Relaxed structures: amorphous SiO2/HfO2 with an oxide layer of 75% Ti and 25% Sc

Each slab has the added oxide between SiO2 below and HfO2 above. Learned potentials melted, quenched and relaxed it. DFT then relaxed only its middle, for up to 12 steps.

A slab (Hf24O111Sc2Si24Ti6), relaxed in r2SCAN:
167
Lattice="10.5 0 0 0 10.5 0 0 0 29" pbc="T T F"
O 9.89 1.242 5.243
O 2.17 0.05 5.283
O 4.675 0.869 5.309
O 7.197 1.579 5.486
O 4.207 8.718 5.645
O 5.341 3.475 5.764
Si 0.76 0.581 5.936
Si 3.661 10.243 5.913
Si 5.706 1.906 6.028
O 4.379 6.017 6.022
O 2.787 3.875 6.125
Si 8.631 1.666 6.236
Si 4.265 4.461 6.478
Si 4.683 7.5 6.635
O 0.191 9.733 6.643
O 8.65 3.185 6.825
O 0.354 4.46 6.793
O 1.183 1.843 6.861
O 6.298 7.531 6.897
Si 1.56 3.396 7.072
O 8.454 5.859 7.2
Si 9.352 4.511 7.429
O 8.646 0.603 7.478
O 3.704 10.429 7.538
O 5.608 1.663 7.645
Si 7.62 7.162 7.784
O 8.622 8.437 7.781
Si 9.533 9.768 7.785
O 3.813 7.754 7.991
O 4.452 4.374 8.102
Si 4.726 0.668 8.568
O 2.054 3.38 8.618
O 9.582 4.357 9.025
O 5.696 9.93 9.076
O 10.266 9.664 9.25
Si 3.31 4.27 9.269
O 6.947 7.455 9.322
Si 3.32 7.377 9.468
O 2.903 5.808 9.646
O 2.045 8.325 9.693
O 3.805 1.209 9.758
Si 5.948 8.6 10.008
Si 0.658 8.825 10.319
O 4.564 7.817 10.411
Si 9.056 4.078 10.494
O 3.952 3.572 10.595
O 9.057 2.468 10.655
O 7.595 4.629 10.91
O 10.478 7.477 10.925
Si 3.994 2.03 11.145
O 6.405 9.296 11.423
O 10.158 4.858 11.464
O 0.968 9.779 11.572
O 5.341 1.364 11.773
Si 10.065 6.406 12.041
Si 8.837 1.973 12.181
Si 6.298 0.154 12.304
O 7.749 0.823 12.349
O 2.862 1.926 12.268
O 8.512 6.675 12.403
O 10.214 1.318 12.651
Ti 7.524 5.167 12.701
Si 0.419 10.403 12.945
O 8.586 3.334 13.043
O 5.815 5.475 13.132
O 0.471 6.193 13.408
Si 2.356 1.758 13.815
O 9.952 9.433 13.77
O 1.664 0.281 13.897
O 5.901 10.26 13.852
O 1.303 2.95 14.135
Sc 10.31 4.149 14.194
O 8.287 5.299 14.535
Ti 4.855 5.425 14.716
O 3.542 6.871 14.83
O 3.584 1.589 14.855
O 3.678 4.186 15.049
Sc 1.471 6.731 15.072
O 6.234 3.703 15.329
O 8.188 0.658 15.621
O 8.954 3.217 15.638
O 7.672 8.722 15.559
Ti 6.44 10.086 15.555
Si 7.698 4.337 15.678
Hf 9.438 9.437 15.681
O 0.693 5.106 15.994
O 0.305 7.997 15.999
Hf 4.501 2.704 16.142
Si 8.972 1.819 16.448
O 5.392 5.95 16.381
Ti 3.979 7.57 16.532
O 5.817 1.113 16.579
O 10.475 1.252 16.586
O 2.682 8.752 16.602
O 5.423 8.792 16.666
O 7.737 4.958 17.147
O 2.297 6.531 17.546
O 2.919 2.716 17.599
O 8.201 2.108 17.847
Ti 0.903 5.203 17.83
O 9.75 9.555 17.824
Hf 1.065 8.451 17.885
Hf 1.2 1.776 18.209
O 5.362 3.339 18.172
O 0.068 3.516 18.237
Hf 6.172 5.428 18.311
O 10.341 6.64 18.3
O 4.645 7.043 18.341
O 1.711 10.347 18.364
O 4.694 10.341 18.514
Ti 5.789 8.689 18.619
Hf 6.249 1.346 18.663
O 7.187 9.945 18.721
O 7.133 7.244 18.885
O 2.299 4.826 19.393
Hf 8.932 3.233 19.64
Hf 3.713 3.259 19.576
Hf 8.98 10.313 19.607
O 7.621 4.798 19.657
Hf 3.272 6.571 19.732
Hf 8.898 6.581 19.74
O 2.25 8.315 19.685
Hf 3.214 10.237 19.777
O 10.24 1.431 19.89
O 2.412 1.685 19.909
O 7.678 1.571 20.107
O 4.813 5.084 20.091
O 4.936 1.662 20.194
O 9.76 8.488 20.193
O 4.851 8.568 20.236
O 10.05 4.97 20.256
O 8.938 3.248 21.808
O 3.687 3.255 21.812
O 3.68 6.764 21.816
O 8.932 6.758 21.809
O 3.678 10.262 21.813
O 8.928 10.259 21.807
O 0.965 3.256 22.001
O 6.215 3.257 22
O 0.958 6.758 22.008
O 6.207 6.759 22.01
O 0.956 10.259 22.007
O 6.206 10.258 22.009
Hf 5.093 1.509 22.296
Hf 10.344 1.508 22.293
Hf 5.098 5.006 22.297
Hf 10.349 5.004 22.292
Hf 5.091 8.51 22.302
Hf 10.343 8.509 22.294
Hf 2.431 3.256 23.395
Hf 7.682 3.253 23.392
Hf 2.429 6.758 23.398
Hf 7.681 6.756 23.394
Hf 2.427 10.26 23.398
Hf 7.679 10.257 23.394
O 1.279 1.512 23.822
O 3.722 1.509 23.77
O 6.532 1.51 23.822
O 8.972 1.503 23.767
O 1.285 5.006 23.821
O 3.725 5.007 23.766
O 6.537 5.005 23.822
O 8.976 5.003 23.76
O 1.28 8.509 23.821
O 3.72 8.514 23.774
O 6.532 8.508 23.824
O 8.972 8.508 23.764

A slab (Hf24O111Sc2Si24Ti6), relaxed in r2SCAN:
167
Lattice="10.5 0 0 0 10.5 0 0 0 29" pbc="T T F"
O 2.688 8.373 5.296
O 5.634 8.903 5.336
O 8.114 7.74 5.393
O 8.917 5.226 5.628
O 0.233 7.231 5.618
O 9.83 2.774 5.841
O 7.098 3.295 6.045
O 2.514 5.866 5.966
Si 4.132 8.754 5.998
O 1.936 1.716 6.117
Si 9.237 6.753 6.056
Si 1.753 7.309 6.144
Si 7.04 8.724 6.14
O 4.581 2.198 6.306
Si 8.638 3.799 6.342
O 4.945 4.82 6.287
O 7.721 10.191 6.359
O 3.812 10.216 6.606
O 10.269 0.332 6.712
Si 0.407 1.832 6.668
Si 5.612 3.394 6.71
Si 3.354 1.25 6.817
Si 3.883 5.871 6.861
O 4.424 7.41 6.886
Si 8.854 0.055 7.472
O 9.16 6.843 7.679
O 6.888 8.104 7.662
O 1.863 7.658 7.763
O 8.757 3.938 7.968
O 0.353 2.418 8.206
O 8.46 1.379 8.322
O 5.71 3.415 8.314
O 3.043 1.366 8.386
O 3.432 5.638 8.416
Si 8.254 7.881 8.534
O 9.001 9.326 8.516
Si 9.342 2.672 8.8
Si 2.546 6.866 9.041
Si 5.519 2.799 9.793
O 3.445 7.944 9.862
O 6.045 1.266 9.954
Si 2.894 1.532 9.988
O 1.442 6.238 10.04
O 8 7.384 10.003
O 3.976 2.72 10.317
O 9.5 2.753 10.41
O 3.148 0.037 10.547
O 6.487 3.77 10.642
O 1.482 1.923 10.66
Si 3.795 9.117 10.923
O 5.41 9.372 10.978
Si 6.019 0.368 11.308
Si 0.252 2.588 11.47
Si 8.259 7.072 11.54
Ti 0.935 5.825 11.717
O 7.571 0.252 11.827
O 9.747 6.527 11.831
O 0.71 4.078 11.909
O 7.079 6.069 11.991
Si 6.751 4.459 12.056
O 3.189 8.683 12.376
O 5.158 0.992 12.504
O 8.015 8.315 12.508
O 10.386 1.769 12.824
O 2.33 6.285 12.814
O 5.357 4.417 12.892
O 7.99 3.997 12.952
Si 7.979 9.808 13.063
Si 3.254 7.46 13.441
O 4.856 7.18 13.72
O 9.405 10.071 13.748
Si 10.326 0.865 14.177
O 6.74 9.852 14.183
Sc 8.068 5.365 14.366
Hf 5.161 0.883 14.514
Ti 5.304 3.807 14.578
O 1.282 0.366 14.673
O 3.88 2.437 14.716
O 6.436 2.437 14.684
O 9.939 6.163 14.763
Ti 5.962 8.17 14.769
O 3.945 9.82 14.881
O 2.66 7.669 14.972
O 1.172 3.312 15.089
O 7.559 7.409 15.068
O 9.436 1.392 15.464
O 3.879 4.798 15.509
O 8.878 3.937 15.561
Ti 2.258 9.613 15.637
O 6.46 4.907 15.661
Ti 2.741 3.3 15.952
Hf 0.181 4.791 15.971
Sc 9.427 7.664 16.128
O 0.602 8.738 16.197
Si 8.993 2.582 16.434
O 5.207 7.984 16.409
O 5.399 0.9 16.622
Hf 3.568 6.5 16.595
O 1.968 4.968 16.994
O 10.063 6.056 17.445
O 2.57 9.931 17.446
O 2.846 2.505 17.527
O 7.725 2.551 17.469
O 10.113 3.061 17.543
Hf 6.412 4.76 17.683
O 7.474 6.5 17.82
O 2.265 7.251 17.834
O 4.887 5.922 17.971
O 9.181 8.483 17.95
Ti 6.177 1.339 18.082
O 7.057 10.053 18.069
Hf 6.317 8.175 18.183
Hf 0.838 8.891 18.296
O 5.392 3.21 18.401
O 10.412 0.06 18.933
Hf 1.332 5.738 18.866
Hf 8.93 6.499 19.302
O 4.882 8.56 19.302
O 4.955 1.035 19.421
Hf 3.596 2.771 19.365
Hf 9.039 3.116 19.383
Hf 3.536 10.006 19.394
Hf 8.642 9.99 19.413
O 7.672 4.572 19.529
O 0.207 7.341 19.537
O 10.211 4.74 19.674
O 7.893 1.363 19.812
O 2.54 4.506 19.816
O 2.442 1.23 19.927
O 7.668 8.132 19.904
O 2.153 8.721 19.895
O 3.635 2.967 21.53
O 8.886 2.959 21.532
O 3.641 6.459 21.53
O 8.889 6.462 21.53
O 3.639 9.957 21.533
O 8.889 9.959 21.532
O 1.11 2.96 21.727
O 6.36 2.961 21.727
O 1.116 6.462 21.722
O 6.365 6.462 21.729
O 1.113 9.961 21.728
O 6.363 9.96 21.724
Hf 2.226 1.211 22.017
Hf 7.477 1.211 22.016
Hf 2.228 4.712 22.014
Hf 7.477 4.711 22.016
Hf 2.232 8.212 22.016
Hf 7.481 8.211 22.017
Hf 4.889 2.961 23.114
Hf 10.14 2.959 23.116
Hf 4.894 6.46 23.116
Hf 10.147 6.46 23.111
Hf 4.897 9.959 23.114
Hf 10.144 9.958 23.116
O 0.789 1.209 23.543
O 3.6 1.216 23.485
O 6.04 1.209 23.539
O 8.849 1.211 23.489
O 0.79 4.711 23.537
O 3.597 4.714 23.491
O 6.039 4.709 23.54
O 8.85 4.714 23.487
O 0.796 8.209 23.539
O 3.605 8.21 23.49
O 6.046 8.212 23.541
O 8.855 8.212 23.49

A slab (Hf24O111Sc2Si24Ti6), relaxed in r2SCAN:
167
Lattice="10.5 0 0 0 10.5 0 0 0 29" pbc="T T F"
O 8.064 9.692 5.221
O 6.904 7.275 5.463
O 8.141 2.042 5.662
O 1.685 6.778 5.732
O 9.667 7.594 5.737
O 1.143 9.414 5.726
O 4.306 6.373 5.859
Si 8.178 8.204 5.926
O 1.596 1.596 6.04
O 2.412 4.269 6.1
Si 8.206 0.493 6.216
Si 0.683 7.931 6.26
O 10.346 3.455 6.415
Si 2.838 5.842 6.386
Si 5.647 7.048 6.515
Si 0.858 0.258 6.608
O 9.749 0.4 6.73
Si 1.409 3.101 6.673
Si 8.802 3.103 6.739
O 8.108 4.556 6.914
O 5.395 8.51 7.244
O 6.993 0.261 7.311
O 7.948 8.412 7.547
O 6.148 6.028 7.663
O 0.767 7.976 7.89
O 2.857 6.079 7.98
Si 6.639 9.309 7.979
O 8.52 2.298 8.136
O 1.36 10.481 8.131
Si 7.375 5.182 8.231
O 1.627 2.932 8.26
Si 0.899 9.18 8.981
O 8.569 5.838 9.101
O 6.852 3.969 9.165
O 3.803 4.076 9.202
Si 2.804 2.817 9.39
Si 3.343 5.613 9.431
Si 7.724 2.665 9.47
O 6.282 9.43 9.513
O 3.875 1.615 9.592
O 10.037 9.628 9.826
O 6.561 1.686 9.932
O 4.51 6.487 10.049
O 1.884 8.607 10.185
O 8.917 2.889 10.545
O 2.051 5.499 10.45
Si 8.199 6.208 10.62
Si 5.105 1.782 10.679
O 6.764 6.794 10.69
O 2.004 2.911 10.81
O 9.453 7.097 11.063
Si 6.33 9.791 11.096
Si 9.474 10.095 11.282
O 7.878 10.27 11.351
O 5.219 0.404 11.501
Si 1.742 4.324 11.522
Si 5.208 7.073 11.458
O 4.968 3.055 11.675
O 8.189 5.013 11.814
Si 2.286 8.271 11.758
O 10.303 0.819 11.941
Si 9.199 3.686 11.905
O 5.832 8.537 11.927
O 3.648 7.529 12.03
O 0.192 4.371 12.052
O 1.164 7.222 12.504
Si 10.061 7.466 12.497
O 9.804 9.054 12.544
O 2.108 9.668 12.576
O 5.537 5.909 12.663
O 2.573 4.553 12.914
O 8.854 2.883 13.202
Hf 4.629 4.136 13.326
Ti 0.84 0.175 13.367
O 9.484 6.528 13.691
Hf 7.36 5.968 13.819
O 1.649 1.71 13.931
O 6.536 0.182 14.057
O 6.592 3.856 14.155
Sc 0.989 5.449 14.189
O 6.897 7.758 14.242
Hf 7.524 1.835 14.302
O 4.21 2.518 14.377
O 0.327 9.692 14.858
Si 2.822 2.035 15.016
O 2.224 6.3 15.241
O 4.845 5.261 15.346
Hf 6.259 9.245 15.319
O 9.03 1.206 15.407
O 4.396 8.494 15.632
O 3.057 0.641 15.802
O 7.611 5.71 15.78
O 0.06 4.696 15.857
O 2.342 3.281 15.963
O 6.803 2.128 16.158
Hf 6.31 4.087 16.324
Hf 3.796 6.702 16.325
O 7.982 9.293 16.325
Ti 9.769 9.333 16.263
O 10.096 7.614 16.948
Ti 3.454 9.845 16.982
Hf 9.159 5.676 17.113
O 2.358 8.327 17.143
Hf 8.604 1.862 17.234
Ti 1.224 4.013 17.218
O 8.194 3.821 17.369
O 5.233 10.048 17.444
O 0.134 2.539 17.473
O 5.051 3.563 17.723
O 10.136 10.491 17.713
O 5.329 6.804 18.01
O 2.866 5.938 18.074
O 0.394 5.4 18.307
O 2.462 0.202 18.386
Hf 1.153 7.354 18.479
Ti 1.183 1.399 18.633
O 7.756 0.831 18.76
O 2.256 2.969 18.753
O 8.249 6.059 18.792
Sc 6.006 10.294 19.286
Hf 4.18 3.192 19.369
O 7.6 8.82 19.378
Ti 3.918 6.78 19.488
Hf 6.783 7.048 19.478
Hf 9.219 10.03 19.52
O 2.575 7.856 19.762
O 10.377 8.425 19.76
O 10.406 1.222 19.931
O 4.99 1.468 19.9
O 4.767 5.051 20.005
O 5.121 8.312 19.978
O 1.263 3.176 21.581
O 6.519 3.173 21.59
O 1.268 6.672 21.581
O 6.519 6.666 21.586
O 1.263 10.169 21.581
O 6.513 10.175 21.588
O 3.989 3.172 21.775
O 9.239 3.176 21.785
O 3.991 6.672 21.783
O 9.24 6.676 21.778
O 3.987 10.175 21.783
O 9.233 10.172 21.773
Hf 5.104 1.424 22.072
Hf 10.349 1.422 22.061
Hf 5.106 4.921 22.069
Hf 10.354 4.926 22.067
Hf 5.102 8.424 22.069
Hf 10.353 8.426 22.063
Hf 2.516 3.172 23.165
Hf 7.767 3.173 23.176
Hf 2.515 6.671 23.169
Hf 7.769 6.672 23.171
Hf 2.513 10.172 23.168
Hf 7.767 10.172 23.17
O 1.216 1.422 23.534
O 6.47 1.427 23.548
O 1.218 4.928 23.544
O 6.47 4.922 23.547
O 1.22 8.424 23.538
O 6.472 8.422 23.54
O 3.658 1.427 23.593
O 8.911 1.418 23.589
O 3.66 4.918 23.588
O 8.914 4.928 23.594
O 3.661 8.422 23.594
O 8.914 8.425 23.591

A slab (Hf24O111Sc2Si24Ti6), relaxed in r2SCAN:
167
Lattice="10.5 0 0 0 10.5 0 0 0 29" pbc="T T F"
O 3.106 8.949 5.198
O 0.48 10.253 5.228
O 5.95 8.423 5.35
O 4.925 0.256 5.679
O 8.492 9.428 5.786
O 8.967 1.576 5.928
Si 4.584 9.181 5.876
Si 1.683 9.349 5.921
O 7.892 6.78 6.025
Si 9.61 0.079 6.106
Si 7.364 8.308 6.194
O 0.907 7.991 6.315
O 6.48 2.259 6.442
O 8.209 4.13 6.618
O 10.202 5.732 6.737
Si 8.014 2.541 6.85
Si 5.309 1.259 6.883
Si 8.597 5.654 6.968
O 2.145 10.183 7.233
O 3.987 2.076 7.252
Si 0.682 6.831 7.393
O 4.511 8.769 7.47
O 10.131 0.107 7.663
O 2.105 6.207 7.765
O 7.072 8.589 7.777
O 5.833 0.377 8.146
Si 1.116 0.447 8.227
O 1.533 2.036 8.212
O 8.243 2.182 8.422
Si 3.064 2.583 8.45
Si 5.747 9.278 8.416
O 3.358 4.165 8.517
O 8.265 6.064 8.518
O 0.012 7.313 8.798
Si 2.675 5.5 9.085
Si 9.286 6.652 9.609
O 1.143 10.359 9.692
O 3.698 6.54 9.795
O 3.416 2.038 9.948
O 5.372 8.77 9.873
Si 8.57 2.36 10.022
O 10.117 2.886 10.14
O 1.577 4.881 10.12
O 9.643 5.402 10.529
O 8.888 7.802 10.647
Si 4.183 7.894 10.561
O 7.59 3.482 10.701
Si 0.234 4.256 10.77
O 2.907 8.819 10.837
O 8.438 0.962 10.928
Si 1.726 9.879 11.099
Si 3.355 1.831 11.561
O 0.511 9.119 11.835
O 2.242 0.68 11.896
O 4.809 1.23 11.925
O 4.894 7.496 11.937
O 5.673 4.955 11.96
Si 9.705 8.191 12.001
Si 7.047 4.083 12.124
Si 8.345 0.242 12.393
O 0.362 4.068 12.368
O 3.156 3.146 12.474
O 8.552 9.123 12.654
Si 5.002 6.163 12.835
O 10.119 6.947 12.918
O 6.815 0.147 12.965
O 6.699 2.774 13.011
O 8.059 5.01 12.99
Si 5.811 1.434 13.16
O 3.548 5.838 13.437
O 9.34 0.883 13.472
Ti 10.297 5.278 13.62
O 6.028 6.642 14.009
Ti 2.72 3.94 14.115
O 1.406 5.399 14.469
Sc 6.831 8.728 14.488
O 5.262 1.313 14.624
O 3.455 8.782 14.62
O 1.663 2.693 14.763
Ti 7.545 5.773 14.822
Ti 2.549 7.129 14.839
Si 9.176 0.634 15.101
O 9.298 4.883 15.115
O 8.091 7.35 15.19
O 8.452 2.005 15.548
O 8.097 9.974 15.481
O 3.947 3.87 15.574
O 1.053 7.96 15.637
O 0.137 0.268 15.726
O 3.499 6.481 16.087
O 5.798 9.026 16.165
Ti 3.96 9.579 16.172
O 3.469 0.93 16.427
Sc 5.047 2.183 16.36
O 7.021 4.792 16.358
Hf 1.636 1.865 16.619
Hf 8.736 3.569 16.61
Ti 0.606 9.146 16.913
O 0.041 3.091 17.095
O 2.758 9.038 17.344
Hf 3.724 4.93 17.408
O 9.48 8.429 17.38
O 6.094 0.974 17.553
Hf 7.423 9.624 17.593
O 2.392 3.321 17.822
O 1.242 0.367 17.899
O 9.33 5.467 18.031
O 8.777 0.42 18.09
O 5.147 3.537 18.134
O 2.057 5.796 18.138
O 5.296 6.238 18.079
O 7.972 3.151 18.474
Hf 6.712 4.763 18.5
Hf 0.603 4.362 18.628
O 7.552 7.979 18.939
O 0.801 8.349 19.043
O 5.697 9.468 19.003
Hf 9.403 7.214 19.051
Hf 5.523 0.882 19.466
Hf 2.007 10.062 19.552
Hf 9.179 1.587 19.666
Hf 5.448 7.483 19.714
Hf 2.205 6.935 19.793
O 10.496 3.074 19.856
O 3.468 8.466 19.852
O 3.628 0.647 20.068
O 6.995 5.801 20.131
O 0.331 5.939 20.111
O 0.234 0.345 20.232
O 7.322 0.808 20.243
O 3.884 5.918 20.184
O 1.997 1.87 21.816
O 5.498 1.87 21.819
O 8.998 1.871 21.819
O 1.999 7.122 21.825
O 5.498 7.118 21.822
O 9.002 7.122 21.822
O 2.002 4.594 22.014
O 5.501 4.591 22.016
O 9.002 4.595 22.019
O 2.002 9.843 22.017
O 5.502 9.841 22.014
O 9 9.843 22.016
Hf 0.25 0.457 22.3
Hf 3.752 0.455 22.299
Hf 7.252 0.457 22.302
Hf 0.251 5.709 22.306
Hf 3.752 5.708 22.304
Hf 7.251 5.706 22.304
Hf 2.001 3.119 23.401
Hf 5.5 3.119 23.405
Hf 9.001 3.119 23.405
Hf 2 8.372 23.409
Hf 5.5 8.37 23.406
Hf 9 8.371 23.406
O 0.25 1.824 23.772
O 3.75 1.824 23.77
O 7.251 1.823 23.776
O 0.254 4.265 23.829
O 3.751 4.265 23.829
O 7.249 4.265 23.831
O 0.25 7.076 23.78
O 3.752 7.074 23.778
O 7.251 7.074 23.775
O 0.25 9.518 23.829
O 3.752 9.516 23.83
O 7.249 9.516 23.83

A slab (Hf24O111Sc2Si24Ti6), relaxed in r2SCAN:
167
Lattice="10.5 0 0 0 10.5 0 0 0 29" pbc="T T F"
O 5.563 3.87 5.253
O 8.309 4.967 5.267
O 2.836 3.386 5.487
O 0.028 6.51 5.527
O 0.514 9.245 5.642
O 0.252 3.848 5.75
O 1.137 1.319 5.945
Si 7.028 4.199 5.955
Si 9.777 5.136 5.989
O 6.629 0.207 6.147
Si 4.324 3.213 6.129
O 9.182 0.542 6.166
O 7.637 2.713 6.163
Si 1.472 2.885 6.223
O 4.456 1.588 6.258
O 4.326 9.26 6.306
Si 0.607 7.782 6.357
Si 0.201 0.11 6.478
Si 5.103 0.162 6.699
Si 7.81 1.194 6.663
O 2.194 7.564 6.675
O 6.644 5.121 7.25
Si 3.623 8.075 7.245
O 4.559 6.758 7.459
O 4.365 4.037 7.552
O 9.522 5.233 7.576
O 10.154 7.907 7.68
O 1.792 2.909 7.815
Si 5.218 5.362 8.018
O 0.399 10.289 8.099
O 5.194 0.178 8.307
O 7.838 1.337 8.265
O 3.38 8.829 8.671
Si 10.381 8.952 8.912
O 2.849 0.901 9.227
Si 9.12 4.938 9.165
Si 3.951 10.229 9.239
Si 2.444 2.478 9.274
O 8.3 3.551 9.313
O 5.484 5.807 9.534
Si 7.77 2.092 9.629
O 8.951 9.307 9.601
O 3.794 3.266 9.827
O 8.02 5.91 9.881
O 0.808 8.393 10.108
O 6.21 1.974 10.155
O 10.409 4.847 10.175
O 1.319 2.694 10.399
O 8.781 1.307 10.579
Si 6.609 5.649 10.703
O 4.492 9.9 10.747
Si 5.056 2.999 10.819
Si 8.763 10.228 10.933
Si 0.581 3.828 11.296
O 6.004 4.234 11.281
O 3.882 7.268 11.698
Si 0.757 8.898 11.662
O 7.372 9.923 11.672
Si 3.71 8.782 11.809
O 10.127 10.052 11.802
O 4.531 2.085 12.022
O 2.223 9.444 12.01
O 6.906 6.476 12.088
Hf 5.855 0.599 12.235
O 9.975 3.121 12.253
O 1.649 4.518 12.334
O 7.186 2.064 12.628
O 0.273 7.772 12.725
O 4.534 9.526 13.069
Ti 8.529 2.882 13.346
O 8.05 4.589 13.621
Si 7.48 6.088 13.563
Ti 2.457 4.518 13.996
O 8.658 7.078 14.099
Si 10.02 7.947 14.153
O 5.742 0.591 14.361
O 3.05 2.986 14.541
O 6.277 6.144 14.667
O 9.649 9.428 14.673
Si 4.71 9.847 14.651
O 8.431 1.779 14.893
O 3.473 5.952 14.927
O 1.219 4.895 15.302
O 0.666 7.505 15.257
O 5.518 8.601 15.287
O 3.449 10.307 15.48
O 0.708 1.396 15.747
Ti 5.054 6.9 15.716
Hf 9.531 0.465 15.864
Sc 2.642 1.571 15.883
Sc 6.551 1.576 15.912
Ti 1.891 6.448 16.014
O 6.969 3.387 16.342
O 3.438 7.693 16.643
O 7.5 10.467 16.832
O 4.559 2.123 17.058
O 5.886 7.057 17.471
O 9.192 2.321 17.838
O 1.37 6.935 17.778
O 9.838 10.289 17.803
O 2.067 2.105 17.924
O 2.296 4.55 17.915
O 8.976 7.783 17.976
Hf 7.143 8.721 17.976
Hf 7.538 3.652 18.114
O 9.214 4.878 18.072
Ti 3.697 8.703 18.131
O 2.099 9.679 18.088
O 5.27 9.713 18.057
O 5.441 4.394 18.199
Ti 3.852 3.314 18.267
Hf 0.405 3.396 18.286
Hf 0.304 8.579 18.416
O 7.091 1.959 19.227
Hf 9.067 0.87 19.334
O 3.761 7.266 19.321
Hf 5.511 6.003 19.421
Hf 5.494 0.702 19.497
Hf 2.056 0.754 19.484
Hf 2.046 5.938 19.476
Hf 8.919 6.286 19.509
O 7.12 7.326 19.627
O 0.307 1.971 19.724
O 3.931 2.022 19.652
O 7.377 9.968 19.732
O 0.482 4.613 19.909
O 7.319 4.825 19.918
O 0.233 7.232 19.917
O 3.754 4.777 19.989
O 0.323 9.952 19.985
O 3.749 9.994 19.971
O 2.046 0.623 21.577
O 5.551 0.62 21.576
O 9.049 0.624 21.578
O 2.055 5.873 21.59
O 5.554 5.872 21.59
O 9.057 5.877 21.597
O 2.05 3.346 21.782
O 5.553 3.345 21.779
O 9.053 3.349 21.785
O 2.055 8.593 21.774
O 5.553 8.591 21.775
O 9.054 8.596 21.783
Hf 0.303 4.464 22.078
Hf 3.803 4.461 22.071
Hf 7.303 4.463 22.076
Hf 0.305 9.711 22.059
Hf 3.804 9.709 22.057
Hf 7.302 9.709 22.061
Hf 2.05 1.871 23.165
Hf 5.551 1.871 23.164
Hf 9.05 1.871 23.166
Hf 2.056 7.126 23.172
Hf 5.554 7.125 23.173
Hf 9.056 7.128 23.179
O 0.298 0.576 23.534
O 3.801 0.578 23.529
O 7.299 0.576 23.533
O 3.806 5.83 23.545
O 0.3 3.018 23.6
O 3.801 3.019 23.594
O 7.299 3.018 23.598
O 0.311 5.83 23.554
O 7.304 5.83 23.551
O 0.308 8.274 23.593
O 3.804 8.274 23.593
O 7.302 8.273 23.594
